Relaxed structures from a DFT study of cyclo[CH2CH2CH2CHCH] adsorbed on Ru(10-15)

They can include metastable forms and reference structures, such as a clean host or a free molecule. Learned potentials proposed many of the starting structures, and made any amorphous part.

A slab (C5H8Ru80), relaxed in rev-vdW-DF2 with the first 40 atoms held:
93
Lattice="12.5651 0 0 -1.1695 10.7792 0 0 0 25" pbc="T T F"
Ru 6.883 0.747 6
Ru 6.591 3.442 6
Ru 6.299 6.136 6
Ru 6.006 8.831 6
Ru 0.308 0.034 6.134
Ru 0.016 2.728 6.134
Ru -0.276 5.423 6.134
Ru -0.569 8.118 6.134
Ru 4.544 1.856 6.803
Ru 4.252 4.551 6.803
Ru 3.96 7.246 6.803
Ru 3.667 9.941 6.803
Ru 10.535 1.143 6.937
Ru 10.242 3.838 6.937
Ru 9.95 6.533 6.937
Ru 9.657 9.227 6.937
Ru 2.498 0.271 7.607
Ru 2.205 2.966 7.607
Ru 1.913 5.661 7.607
Ru 1.621 8.355 7.607
Ru 8.196 2.252 7.741
Ru 7.903 4.947 7.741
Ru 7.611 7.642 7.741
Ru 7.318 10.337 7.741
Ru 0.159 1.381 8.411
Ru -0.134 4.075 8.411
Ru -0.426 6.77 8.411
Ru -0.718 9.465 8.411
Ru 6.149 0.667 8.544
Ru 5.857 3.362 8.544
Ru 5.564 6.057 8.544
Ru 5.272 8.752 8.544
Ru 10.385 2.49 9.214
Ru 10.092 5.185 9.214
Ru 9.8 7.88 9.214
Ru 9.508 10.574 9.214
Ru 3.81 1.777 9.348
Ru 3.518 4.471 9.348
Ru 3.225 7.166 9.348
Ru 2.933 9.861 9.348
Ru 8.348 0.909 10.013
Ru 8.057 3.603 10.008
Ru 7.762 6.295 10.012
Ru 7.466 8.99 10.013
Ru 1.767 0.194 10.11
Ru 1.477 2.886 10.113
Ru 1.181 5.58 10.11
Ru 0.885 8.275 10.108
Ru 6.003 2.013 10.79
Ru 5.707 4.712 10.793
Ru 5.416 7.406 10.793
Ru 5.122 10.105 10.776
Ru 11.969 1.299 10.934
Ru 11.677 3.994 10.934
Ru 11.383 6.687 10.933
Ru 11.09 9.383 10.934
Ru 3.345 5.816 11.65
Ru 3.037 8.501 11.61
Ru 3.939 0.412 11.65
Ru 9.627 2.406 11.746
Ru 3.636 3.12 11.663
Ru 9.336 5.104 11.744
Ru 9.037 7.8 11.744
Ru 8.745 10.49 11.744
Ru 1.575 1.534 12.326
Ru 1.29 4.229 12.325
Ru 0.99 6.922 12.321
Ru 0.702 9.618 12.316
Ru 7.56 0.831 12.469
Ru 7.258 3.52 12.467
Ru 6.962 6.216 12.471
Ru 6.69 8.914 12.457
Ru 11.889 2.653 13.079
Ru 11.595 5.348 13.078
Ru 11.305 8.043 13.079
Ru 11.012 10.736 13.081
Ru 5.328 1.955 13.226
Ru 5.033 4.634 13.229
Ru 4.717 7.302 13.265
Ru 4.403 10.026 13.286
H 2 10.231 15.044
H 2.318 7.822 15.087
C 4.379 8.655 15.063
H 5.161 7.839 15.196
C 4.823 10.002 15.387
H 5.879 10.215 15.576
C 3.007 8.423 15.702
H 4.805 0.966 16.04
C 2.489 9.849 15.96
C 3.759 10.669 16.247
H 3.159 7.882 16.655
H 1.749 9.892 16.771
H 4.049 10.579 17.312

A slab (C5H8Ru80), relaxed in rev-vdW-DF2 with the first 40 atoms held:
93
Lattice="12.5651 0 0 -1.1695 10.7792 0 0 0 25" pbc="T T F"
Ru 6.883 0.747 6
Ru 6.591 3.442 6
Ru 6.299 6.136 6
Ru 6.006 8.831 6
Ru 0.308 0.034 6.134
Ru 0.016 2.728 6.134
Ru -0.276 5.423 6.134
Ru -0.569 8.118 6.134
Ru 4.544 1.856 6.803
Ru 4.252 4.551 6.803
Ru 3.96 7.246 6.803
Ru 3.667 9.941 6.803
Ru 10.535 1.143 6.937
Ru 10.242 3.838 6.937
Ru 9.95 6.533 6.937
Ru 9.657 9.227 6.937
Ru 2.498 0.271 7.607
Ru 2.205 2.966 7.607
Ru 1.913 5.661 7.607
Ru 1.621 8.355 7.607
Ru 8.196 2.252 7.741
Ru 7.903 4.947 7.741
Ru 7.611 7.642 7.741
Ru 7.318 10.337 7.741
Ru 0.159 1.381 8.411
Ru -0.134 4.075 8.411
Ru -0.426 6.77 8.411
Ru -0.718 9.465 8.411
Ru 6.149 0.667 8.544
Ru 5.857 3.362 8.544
Ru 5.564 6.057 8.544
Ru 5.272 8.752 8.544
Ru 10.385 2.49 9.214
Ru 10.092 5.185 9.214
Ru 9.8 7.88 9.214
Ru 9.508 10.574 9.214
Ru 3.81 1.777 9.348
Ru 3.518 4.471 9.348
Ru 3.225 7.166 9.348
Ru 2.933 9.861 9.348
Ru 8.342 0.905 10.001
Ru 8.052 3.605 10.005
Ru 7.768 6.296 10.011
Ru 7.468 8.986 10.003
Ru 1.762 0.191 10.122
Ru 1.47 2.885 10.121
Ru 1.187 5.576 10.115
Ru 0.893 8.281 10.115
Ru 5.999 2.016 10.792
Ru 5.713 4.711 10.792
Ru 5.42 7.406 10.794
Ru 5.126 10.099 10.791
Ru 11.681 3.99 10.947
Ru 11.382 6.688 10.934
Ru 11.095 9.387 10.947
Ru 11.981 1.3 10.959
Ru 3.927 0.427 11.647
Ru 3.634 3.12 11.648
Ru 3.347 5.818 11.64
Ru 3.055 8.509 11.64
Ru 9.616 2.412 11.714
Ru 9.34 5.095 11.745
Ru 9.045 7.806 11.745
Ru 8.739 10.485 11.715
Ru 1.616 1.538 12.318
Ru 1.311 4.258 12.326
Ru 1.001 6.924 12.317
Ru 0.731 9.595 12.326
Ru 7.546 0.821 12.464
Ru 7.257 3.514 12.468
Ru 6.963 6.21 12.472
Ru 6.672 8.906 12.469
Ru 11.871 2.648 13.146
Ru 11.608 5.393 13.077
Ru 11.325 8.001 13.077
Ru 10.994 10.739 13.145
Ru 5.324 1.943 13.231
Ru 5.027 4.637 13.228
Ru 4.739 7.331 13.232
Ru 4.445 10.025 13.228
H 0.174 3.065 14.772
H -0.634 10.517 14.773
C 10.969 0.452 14.85
C 10.811 1.91 14.851
H 9.816 2.356 14.927
H 8.924 10.582 14.927
C 12.257 0.098 15.532
C 11.993 2.532 15.532
H 1.3 1.504 16.128
C 0.209 1.386 16.202
H 11.744 3.376 16.189
H 11.025 9.999 16.189
H -0.057 1.357 17.27

A slab (C5H8Ru80), relaxed in rev-vdW-DF2 with the first 40 atoms held:
93
Lattice="12.5651 0 0 -1.1695 10.7792 0 0 0 25" pbc="T T F"
Ru 6.883 0.747 6
Ru 6.591 3.442 6
Ru 6.299 6.136 6
Ru 6.006 8.831 6
Ru 0.308 0.034 6.134
Ru 0.016 2.728 6.134
Ru -0.276 5.423 6.134
Ru -0.569 8.118 6.134
Ru 4.544 1.856 6.803
Ru 4.252 4.551 6.803
Ru 3.96 7.246 6.803
Ru 3.667 9.941 6.803
Ru 10.535 1.143 6.937
Ru 10.242 3.838 6.937
Ru 9.95 6.533 6.937
Ru 9.657 9.227 6.937
Ru 2.498 0.271 7.607
Ru 2.205 2.966 7.607
Ru 1.913 5.661 7.607
Ru 1.621 8.355 7.607
Ru 8.196 2.252 7.741
Ru 7.903 4.947 7.741
Ru 7.611 7.642 7.741
Ru 7.318 10.337 7.741
Ru 0.159 1.381 8.411
Ru -0.134 4.075 8.411
Ru -0.426 6.77 8.411
Ru -0.718 9.465 8.411
Ru 6.149 0.667 8.544
Ru 5.857 3.362 8.544
Ru 5.564 6.057 8.544
Ru 5.272 8.752 8.544
Ru 10.385 2.49 9.214
Ru 10.092 5.185 9.214
Ru 9.8 7.88 9.214
Ru 9.508 10.574 9.214
Ru 3.81 1.777 9.348
Ru 3.518 4.471 9.348
Ru 3.225 7.166 9.348
Ru 2.933 9.861 9.348
Ru 8.345 0.905 10.013
Ru 8.057 3.601 10.008
Ru 7.762 6.293 10.012
Ru 7.467 8.991 10.019
Ru 1.766 0.192 10.113
Ru 1.476 2.887 10.112
Ru 1.184 5.579 10.112
Ru 0.886 8.277 10.109
Ru 5.997 2.01 10.788
Ru 5.711 4.716 10.787
Ru 5.42 7.397 10.763
Ru 5.123 10.098 10.793
Ru 11.968 1.3 10.933
Ru 11.677 3.996 10.934
Ru 11.384 6.688 10.934
Ru 11.088 9.384 10.933
Ru 3.926 0.424 11.645
Ru 3.348 5.836 11.649
Ru 3.041 8.518 11.626
Ru 9.628 2.408 11.745
Ru 3.634 3.118 11.659
Ru 9.334 5.106 11.745
Ru 9.038 7.8 11.744
Ru 8.744 10.49 11.748
Ru 1.579 1.534 12.325
Ru 1.284 4.228 12.326
Ru 0.998 6.927 12.318
Ru 0.69 9.62 12.325
Ru 7.557 0.833 12.461
Ru 7.255 3.507 12.467
Ru 6.973 6.199 12.47
Ru 6.679 8.888 12.463
Ru 11.885 2.655 13.077
Ru 11.599 5.352 13.08
Ru 11.302 8.043 13.079
Ru 11.006 10.738 13.077
Ru 5.319 1.956 13.217
Ru 5.036 4.625 13.217
Ru 4.681 7.3 13.281
Ru 4.409 10.044 13.291
H 7.094 8.916 14.894
H 5.357 10.563 14.957
C 4.202 8.582 15.121
H 3.125 8.749 15.25
C 4.765 7.266 15.405
C 5.177 9.639 15.623
H 4.092 6.468 15.742
H 6.855 6.709 15.845
C 6.501 8.888 15.834
C 6.087 7.44 16.139
H 4.777 10.105 16.54
H 7.128 9.345 16.613
H 5.911 7.314 17.224

A slab (C5H8Ru80), relaxed in rev-vdW-DF2 with the first 40 atoms held:
93
Lattice="12.5651 0 0 -1.1695 10.7792 0 0 0 25" pbc="T T F"
Ru 6.883 0.747 6
Ru 6.591 3.442 6
Ru 6.299 6.136 6
Ru 6.006 8.831 6
Ru 0.308 0.034 6.134
Ru 0.016 2.728 6.134
Ru -0.276 5.423 6.134
Ru -0.569 8.118 6.134
Ru 4.544 1.856 6.803
Ru 4.252 4.551 6.803
Ru 3.96 7.246 6.803
Ru 3.667 9.941 6.803
Ru 10.535 1.143 6.937
Ru 10.242 3.838 6.937
Ru 9.95 6.533 6.937
Ru 9.657 9.227 6.937
Ru 2.498 0.271 7.607
Ru 2.205 2.966 7.607
Ru 1.913 5.661 7.607
Ru 1.621 8.355 7.607
Ru 8.196 2.252 7.741
Ru 7.903 4.947 7.741
Ru 7.611 7.642 7.741
Ru 7.318 10.337 7.741
Ru 0.159 1.381 8.411
Ru -0.134 4.075 8.411
Ru -0.426 6.77 8.411
Ru -0.718 9.465 8.411
Ru 6.149 0.667 8.544
Ru 5.857 3.362 8.544
Ru 5.564 6.057 8.544
Ru 5.272 8.752 8.544
Ru 10.385 2.49 9.214
Ru 10.092 5.185 9.214
Ru 9.8 7.88 9.214
Ru 9.508 10.574 9.214
Ru 3.81 1.777 9.348
Ru 3.518 4.471 9.348
Ru 3.225 7.166 9.348
Ru 2.933 9.861 9.348
Ru 8.347 0.905 10.007
Ru 8.055 3.603 10.008
Ru 7.766 6.296 10.01
Ru 7.47 8.987 10.01
Ru 1.765 0.192 10.119
Ru 1.473 2.883 10.112
Ru 1.185 5.578 10.115
Ru 0.89 8.275 10.114
Ru 6.001 2.013 10.794
Ru 5.71 4.708 10.794
Ru 5.42 7.406 10.796
Ru 5.125 10.099 10.795
Ru 11.971 1.307 10.941
Ru 11.683 3.995 10.944
Ru 11.384 6.678 10.939
Ru 11.094 9.393 10.941
Ru 3.925 0.425 11.648
Ru 3.636 3.12 11.646
Ru 3.346 5.818 11.642
Ru 3.054 8.509 11.644
Ru 9.626 2.406 11.713
Ru 9.338 5.095 11.744
Ru 9.049 7.802 11.743
Ru 8.757 10.488 11.714
Ru 1.587 1.524 12.325
Ru 1.306 4.239 12.318
Ru 0.993 6.92 12.322
Ru 0.701 9.616 12.325
Ru 7.546 0.821 12.469
Ru 7.258 3.513 12.471
Ru 6.967 6.209 12.471
Ru 6.675 8.904 12.472
Ru 11.899 2.67 13.146
Ru 11.614 5.365 13.085
Ru 11.301 8.02 13.084
Ru 11.052 10.718 13.135
Ru 5.325 1.942 13.23
Ru 5.03 4.637 13.23
Ru 4.741 7.33 13.231
Ru 4.447 10.026 13.23
H 10.173 1.506 14.783
C 11.246 1.299 14.862
H -0.014 3.184 14.908
C 10.516 10.726 15.179
H 1.596 1.493 15.276
H 9.749 9.956 15.327
C 12.161 2.293 15.547
C 0.802 1.468 16.042
H -0.131 10.05 16.052
C 0.26 0.035 16.19
H 11.615 2.831 16.341
H 1.225 1.868 16.974
H 11.229 10.669 17.201

A slab (C5H8Ru80), relaxed in rev-vdW-DF2 with the first 40 atoms held:
93
Lattice="12.5651 0 0 -1.1695 10.7792 0 0 0 25" pbc="T T F"
Ru 6.883 0.747 6
Ru 6.591 3.442 6
Ru 6.299 6.136 6
Ru 6.006 8.831 6
Ru 0.308 0.034 6.134
Ru 0.016 2.728 6.134
Ru -0.276 5.423 6.134
Ru -0.569 8.118 6.134
Ru 4.544 1.856 6.803
Ru 4.252 4.551 6.803
Ru 3.96 7.246 6.803
Ru 3.667 9.941 6.803
Ru 10.535 1.143 6.937
Ru 10.242 3.838 6.937
Ru 9.95 6.533 6.937
Ru 9.657 9.227 6.937
Ru 2.498 0.271 7.607
Ru 2.205 2.966 7.607
Ru 1.913 5.661 7.607
Ru 1.621 8.355 7.607
Ru 8.196 2.252 7.741
Ru 7.903 4.947 7.741
Ru 7.611 7.642 7.741
Ru 7.318 10.337 7.741
Ru 0.159 1.381 8.411
Ru -0.134 4.075 8.411
Ru -0.426 6.77 8.411
Ru -0.718 9.465 8.411
Ru 6.149 0.667 8.544
Ru 5.857 3.362 8.544
Ru 5.564 6.057 8.544
Ru 5.272 8.752 8.544
Ru 10.385 2.49 9.214
Ru 10.092 5.185 9.214
Ru 9.8 7.88 9.214
Ru 9.508 10.574 9.214
Ru 3.81 1.777 9.348
Ru 3.518 4.471 9.348
Ru 3.225 7.166 9.348
Ru 2.933 9.861 9.348
Ru 8.346 0.909 10.008
Ru 8.057 3.601 10.01
Ru 7.762 6.293 10.007
Ru 7.471 8.992 10.009
Ru 1.762 0.192 10.116
Ru 1.475 2.887 10.118
Ru 1.182 5.584 10.116
Ru 0.89 8.279 10.118
Ru 6.005 2.017 10.794
Ru 5.71 4.711 10.796
Ru 5.418 7.406 10.795
Ru 5.125 10.1 10.796
Ru 11.969 1.299 10.933
Ru 11.672 3.999 10.948
Ru 11.387 6.682 10.938
Ru 11.102 9.374 10.926
Ru 3.925 0.426 11.649
Ru 3.633 3.122 11.645
Ru 3.341 5.815 11.646
Ru 3.047 8.51 11.648
Ru 9.633 2.404 11.741
Ru 9.334 5.109 11.744
Ru 9.04 7.798 11.722
Ru 8.756 10.489 11.721
Ru 1.584 1.548 12.319
Ru 1.285 4.231 12.324
Ru 0.992 6.922 12.326
Ru 0.724 9.627 12.314
Ru 7.55 0.821 12.471
Ru 7.257 3.516 12.472
Ru 6.965 6.212 12.47
Ru 6.668 8.904 12.472
Ru 11.89 2.664 13.089
Ru 11.6 5.353 13.091
Ru 11.305 8.05 13.113
Ru 11.004 10.727 13.133
Ru 5.321 1.941 13.229
Ru 5.029 4.636 13.231
Ru 4.737 7.331 13.23
Ru 4.446 10.027 13.232
H 9.713 0.376 14.888
H 8.664 8.735 14.924
C 10.781 9.38 14.92
H 11.489 8.488 15.052
C 11.353 10.665 15.261
H 1.027 0.002 15.458
C 9.394 9.273 15.548
H 11.483 1.753 15.828
C 9.005 10.74 15.803
C 11.511 0.675 16.076
H 9.487 8.721 16.502
H 9.449 0.072 16.62
H 11.785 0.608 17.147
